Relaxed structures: ZrSe2 on PtSeS

In the stack, the two sheets are strained by up to about 3% to share a cell.

The stack (Pt13S13Se37Zr12), relaxed in r2SCAN+rVV10:
75
Lattice="13.0772 0 0 -6.5386 11.3252 0 0 0 23.042" pbc="T T F"
Se 2.011 0.581 7.012
Se 11.568 1.453 7.012
Se 8.047 2.323 7.013
Se 4.526 3.194 7.012
Se 1.006 4.065 7.011
Se -2.515 4.938 7.012
Se 7.042 5.807 7.012
Se 3.52 6.678 7.011
Se 0.001 7.55 7.011
Se -3.521 8.421 7.011
Se 6.035 9.292 7.011
Se 2.515 10.164 7.011
Se -1.005 11.034 7.012
Pt -0.001 0.001 8.35
Pt 9.556 0.872 8.354
Pt 6.036 1.743 8.355
Pt 2.515 2.613 8.353
Pt -1.006 3.485 8.353
Pt 8.549 4.355 8.355
Pt 5.03 5.226 8.354
Pt 1.508 6.098 8.354
Pt -2.012 6.97 8.353
Pt 7.544 7.84 8.351
Pt 4.023 8.712 8.352
Pt 0.503 9.583 8.354
Pt -3.018 10.454 8.352
S 7.545 0.288 9.57
S 4.021 1.166 9.563
S 0.498 2.033 9.56
S 10.057 2.902 9.567
S 6.54 3.776 9.57
S 3.015 4.646 9.57
S -0.503 5.519 9.57
S 9.058 6.392 9.566
S 5.537 7.257 9.561
S 2.013 8.128 9.569
S -1.507 9.006 9.566
S -5.029 9.876 9.553
S 4.525 10.74 9.559
Se 4.672 0.166 12.902
Se 11.208 0.175 12.908
Se 1.405 2.058 12.906
Se 7.939 2.059 12.896
Se -1.868 3.947 12.897
Se 4.669 3.945 12.896
Se 1.4 5.834 12.895
Se 7.934 5.831 12.901
Se -1.87 7.716 12.9
Se 4.664 7.723 12.905
Se -5.14 9.605 12.914
Se 1.399 9.609 12.896
Zr 0.311 0.169 14.473
Zr 6.849 0.169 14.475
Zr 3.58 2.057 14.474
Zr 10.119 2.058 14.474
Zr 0.311 3.944 14.474
Zr 6.849 3.945 14.475
Zr -2.959 5.833 14.475
Zr 3.579 5.832 14.474
Zr 0.311 7.72 14.473
Zr 6.849 7.721 14.473
Zr -2.959 9.607 14.473
Zr 3.58 9.608 14.474
Se 2.491 0.17 16.052
Se 9.028 0.17 16.052
Se -0.78 2.058 16.052
Se 5.759 2.058 16.052
Se 2.49 3.946 16.052
Se 9.028 3.945 16.052
Se -0.778 5.832 16.052
Se 5.759 5.832 16.052
Se -4.049 7.719 16.052
Se 2.488 7.72 16.052
Se -0.78 9.607 16.052
Se 5.758 9.608 16.053
